Relaxed structures from a DFT study of CH2CN adsorbed on W(110)

They can include metastable forms and reference structures, such as a clean host or a free molecule. Learned potentials proposed many of the starting structures, and made any amorphous part.

A slab (C2H2NW64), relaxed in rev-vdW-DF2 with the first 32 atoms held:
69
Lattice="10.9878 0 0 -3.6626 10.3594 0 0 0 22.5" pbc="T T F"
W 0 0 6
W 2.747 0 6
W 5.494 0 6
W 8.241 0 6
W -0.916 2.59 6
W 1.831 2.59 6
W 4.578 2.59 6
W 7.325 2.59 6
W -1.831 5.18 6
W 0.916 5.18 6
W 3.663 5.18 6
W 6.41 5.18 6
W -2.747 7.769 6
W 0 7.769 6
W 2.747 7.769 6
W 5.494 7.769 6
W 0.916 1.295 8.243
W 3.663 1.295 8.243
W 6.41 1.295 8.243
W 9.156 1.295 8.243
W 0 3.885 8.243
W 2.747 3.885 8.243
W 5.494 3.885 8.243
W 8.241 3.885 8.243
W -0.916 6.475 8.243
W 1.831 6.475 8.243
W 4.578 6.475 8.243
W 7.325 6.475 8.243
W -1.831 9.064 8.243
W 0.916 9.064 8.243
W 3.663 9.064 8.243
W 6.41 9.064 8.243
W 0.004 0.002 10.485
W 8.242 0.005 10.496
W -0.909 2.589 10.491
W 1.839 2.586 10.49
W 4.585 2.588 10.497
W 7.345 2.602 10.469
W -1.832 5.179 10.495
W 0.921 5.173 10.491
W 3.662 5.18 10.483
W 6.406 5.183 10.488
W -0.02 7.752 10.454
W 2.734 7.772 10.5
W 5.482 7.78 10.496
W 8.235 7.772 10.486
W -0.904 10.354 10.503
W 1.844 10.356 10.494
W 5.487 3.915 12.646
W 8.243 3.878 12.647
W 1.837 6.445 12.646
W -0.912 6.481 12.639
W 0.933 1.296 12.661
W 3.64 1.313 12.729
W 6.442 1.341 12.663
W 9.172 1.304 12.65
W 0.003 3.884 12.661
W 2.757 3.874 12.663
W 4.572 6.477 12.66
W 7.327 6.473 12.655
W 0.891 9.018 12.686
W -1.853 9.053 12.652
W 6.42 9.077 12.668
W 3.735 9.048 12.774
N 5.045 0.507 14.01
C 2.042 9.672 14.298
C 3.171 9.375 15.073
H 3.272 8.357 15.451
H 3.661 10.161 15.656

A slab (C2H2NW64), relaxed in rev-vdW-DF2 with the first 32 atoms held:
69
Lattice="10.9878 0 0 -3.6626 10.3594 0 0 0 22.5" pbc="T T F"
W 0 0 6
W 2.747 0 6
W 5.494 0 6
W 8.241 0 6
W -0.916 2.59 6
W 1.831 2.59 6
W 4.578 2.59 6
W 7.325 2.59 6
W -1.831 5.18 6
W 0.916 5.18 6
W 3.663 5.18 6
W 6.41 5.18 6
W -2.747 7.769 6
W 0 7.769 6
W 2.747 7.769 6
W 5.494 7.769 6
W 0.916 1.295 8.243
W 3.663 1.295 8.243
W 6.41 1.295 8.243
W 9.156 1.295 8.243
W 0 3.885 8.243
W 2.747 3.885 8.243
W 5.494 3.885 8.243
W 8.241 3.885 8.243
W -0.916 6.475 8.243
W 1.831 6.475 8.243
W 4.578 6.475 8.243
W 7.325 6.475 8.243
W -1.831 9.064 8.243
W 0.916 9.064 8.243
W 3.663 9.064 8.243
W 6.41 9.064 8.243
W 8.23 0.008 10.499
W 10.983 0.003 10.489
W -0.913 2.589 10.487
W 1.84 2.584 10.501
W 4.59 2.582 10.497
W 7.326 2.602 10.487
W -1.825 5.178 10.492
W 0.921 5.176 10.491
W 3.671 5.173 10.501
W 6.421 5.196 10.463
W -2.747 7.77 10.496
W 0.004 7.764 10.492
W 2.749 7.767 10.487
W 5.489 7.773 10.489
W -0.927 10.343 10.463
W 1.82 10.354 10.487
W 8.265 3.886 12.643
W 7.316 6.46 12.644
W 0.923 9.041 12.643
W -1.821 9.077 12.644
W 0.886 1.293 12.651
W 3.641 1.251 12.661
W 9.175 1.298 12.669
W 0.006 3.888 12.663
W 2.719 3.905 12.727
W 5.528 3.92 12.661
W -0.918 6.476 12.664
W 1.831 6.468 12.663
W 4.57 6.503 12.651
W 3.666 9.046 12.669
W 6.415 9.061 12.656
W 6.46 1.259 12.769
N 3.984 3.01 14.023
C 5.098 2.222 14.131
C 6.03 1.563 15.007
H 5.682 0.681 15.552
H 6.746 2.187 15.551

A slab (C2H2NW64), relaxed in rev-vdW-DF2 with the first 32 atoms held:
69
Lattice="10.9878 0 0 -3.6626 10.3594 0 0 0 22.5" pbc="T T F"
W 0 0 6
W 2.747 0 6
W 5.494 0 6
W 8.241 0 6
W -0.916 2.59 6
W 1.831 2.59 6
W 4.578 2.59 6
W 7.325 2.59 6
W -1.831 5.18 6
W 0.916 5.18 6
W 3.663 5.18 6
W 6.41 5.18 6
W -2.747 7.769 6
W 0 7.769 6
W 2.747 7.769 6
W 5.494 7.769 6
W 0.916 1.295 8.243
W 3.663 1.295 8.243
W 6.41 1.295 8.243
W 9.156 1.295 8.243
W 0 3.885 8.243
W 2.747 3.885 8.243
W 5.494 3.885 8.243
W 8.241 3.885 8.243
W -0.916 6.475 8.243
W 1.831 6.475 8.243
W 4.578 6.475 8.243
W 7.325 6.475 8.243
W -1.831 9.064 8.243
W 0.916 9.064 8.243
W 3.663 9.064 8.243
W 6.41 9.064 8.243
W 5.487 0.011 10.501
W 8.24 0 10.483
W -0.909 2.584 10.49
W 1.84 2.581 10.503
W 4.588 2.615 10.454
W 7.334 2.587 10.491
W -1.828 5.174 10.491
W 0.916 5.175 10.485
W 3.659 5.184 10.486
W 6.41 5.181 10.495
W 8.236 7.747 10.468
W -0.004 7.767 10.496
W 2.733 7.777 10.496
W 5.49 7.772 10.488
W -0.908 10.348 10.495
W -3.658 10.354 10.497
W 6.44 1.3 12.646
W 5.489 3.88 12.639
W 7.333 6.474 12.647
W 6.38 9.06 12.646
W 0.892 1.31 12.729
W 3.698 1.334 12.687
W 9.171 1.288 12.663
W 0.006 3.868 12.661
W 2.751 3.909 12.652
W 8.243 3.882 12.661
W -0.919 6.457 12.651
W 1.823 6.461 12.667
W 4.581 6.473 12.655
W -1.863 9.018 12.664
W 3.658 9.07 12.66
W 0.957 9.002 12.775
N 2.12 0.253 14.01
C 3.467 0.037 14.301
C 0.459 9.43 15.075
H 1.455 9.671 15.449
H -0.118 8.704 15.656

A slab (C2H2NW64), relaxed in rev-vdW-DF2 with the first 32 atoms held:
69
Lattice="10.9878 0 0 -3.6626 10.3594 0 0 0 22.5" pbc="T T F"
W 0 0 6
W 2.747 0 6
W 5.494 0 6
W 8.241 0 6
W -0.916 2.59 6
W 1.831 2.59 6
W 4.578 2.59 6
W 7.325 2.59 6
W -1.831 5.18 6
W 0.916 5.18 6
W 3.663 5.18 6
W 6.41 5.18 6
W -2.747 7.769 6
W 0 7.769 6
W 2.747 7.769 6
W 5.494 7.769 6
W 0.916 1.295 8.243
W 3.663 1.295 8.243
W 6.41 1.295 8.243
W 9.156 1.295 8.243
W 0 3.885 8.243
W 2.747 3.885 8.243
W 5.494 3.885 8.243
W 8.241 3.885 8.243
W -0.916 6.475 8.243
W 1.831 6.475 8.243
W 4.578 6.475 8.243
W 7.325 6.475 8.243
W -1.831 9.064 8.243
W 0.916 9.064 8.243
W 3.663 9.064 8.243
W 6.41 9.064 8.243
W 2.735 0.004 10.512
W 5.487 0.004 10.489
W 8.234 0 10.482
W 10.979 0 10.485
W -0.907 2.584 10.498
W 1.842 2.586 10.498
W 4.586 2.615 10.462
W 7.326 2.588 10.483
W -1.828 5.176 10.491
W 0.921 5.176 10.496
W 3.663 5.201 10.465
W 6.415 5.184 10.492
W -2.742 7.765 10.497
W -0.003 7.771 10.493
W 2.74 7.774 10.49
W 5.491 7.769 10.492
W 5.498 3.883 12.628
W 4.564 6.462 12.646
W 6.373 9.055 12.64
W 3.734 1.249 12.698
W 6.399 1.295 12.657
W 9.142 1.281 12.655
W -0.069 3.904 12.661
W 2.735 3.884 12.706
W 8.239 3.879 12.663
W -0.918 6.478 12.668
W 1.825 6.458 12.662
W 7.317 6.472 12.658
W -1.827 9.043 12.682
W 0.934 9.028 12.666
W 3.655 9.063 12.661
W 0.836 1.244 12.757
N 2.29 2.431 14.042
C 2.465 1.129 14.377
C 1.45 0.237 14.813
H -1.877 9.56 15.025
H 0.629 0.557 15.465

A slab (C2H2NW64), relaxed in rev-vdW-DF2 with the first 32 atoms held:
69
Lattice="10.9878 0 0 -3.6626 10.3594 0 0 0 22.5" pbc="T T F"
W 0 0 6
W 2.747 0 6
W 5.494 0 6
W 8.241 0 6
W -0.916 2.59 6
W 1.831 2.59 6
W 4.578 2.59 6
W 7.325 2.59 6
W -1.831 5.18 6
W 0.916 5.18 6
W 3.663 5.18 6
W 6.41 5.18 6
W -2.747 7.769 6
W 0 7.769 6
W 2.747 7.769 6
W 5.494 7.769 6
W 0.916 1.295 8.243
W 3.663 1.295 8.243
W 6.41 1.295 8.243
W 9.156 1.295 8.243
W 0 3.885 8.243
W 2.747 3.885 8.243
W 5.494 3.885 8.243
W 8.241 3.885 8.243
W -0.916 6.475 8.243
W 1.831 6.475 8.243
W 4.578 6.475 8.243
W 7.325 6.475 8.243
W -1.831 9.064 8.243
W 0.916 9.064 8.243
W 3.663 9.064 8.243
W 6.41 9.064 8.243
W 2.738 0.005 10.493
W 5.491 0 10.493
W 1.824 2.592 10.492
W 4.575 2.588 10.484
W 7.312 2.599 10.481
W 10.065 2.598 10.504
W -1.821 5.172 10.511
W 0.917 5.204 10.463
W 3.664 5.175 10.483
W 6.411 5.175 10.492
W -2.739 7.766 10.496
W -0.003 7.787 10.467
W 2.751 7.774 10.491
W 5.495 7.768 10.49
W -3.658 10.357 10.489
W 4.579 10.357 10.494
W 9.136 1.252 12.627
W 2.753 3.883 12.647
W 1.838 6.475 12.619
W 7.249 6.499 12.648
W 0.902 9.051 12.646
W 0.936 1.254 12.682
W 3.664 1.294 12.66
W 6.389 1.3 12.655
W 0.073 3.808 12.712
W 5.505 3.878 12.664
W -0.937 6.461 12.724
W 4.573 6.47 12.661
W -1.841 9.047 12.667
W 3.65 9.063 12.658
W 6.408 9.06 12.664
W 8.194 3.849 12.769
N -1.255 5 14.035
C 9.598 3.691 14.388
C -0.284 2.97 14.935
H -0.441 1.922 15.214
H 0.436 3.506 15.563
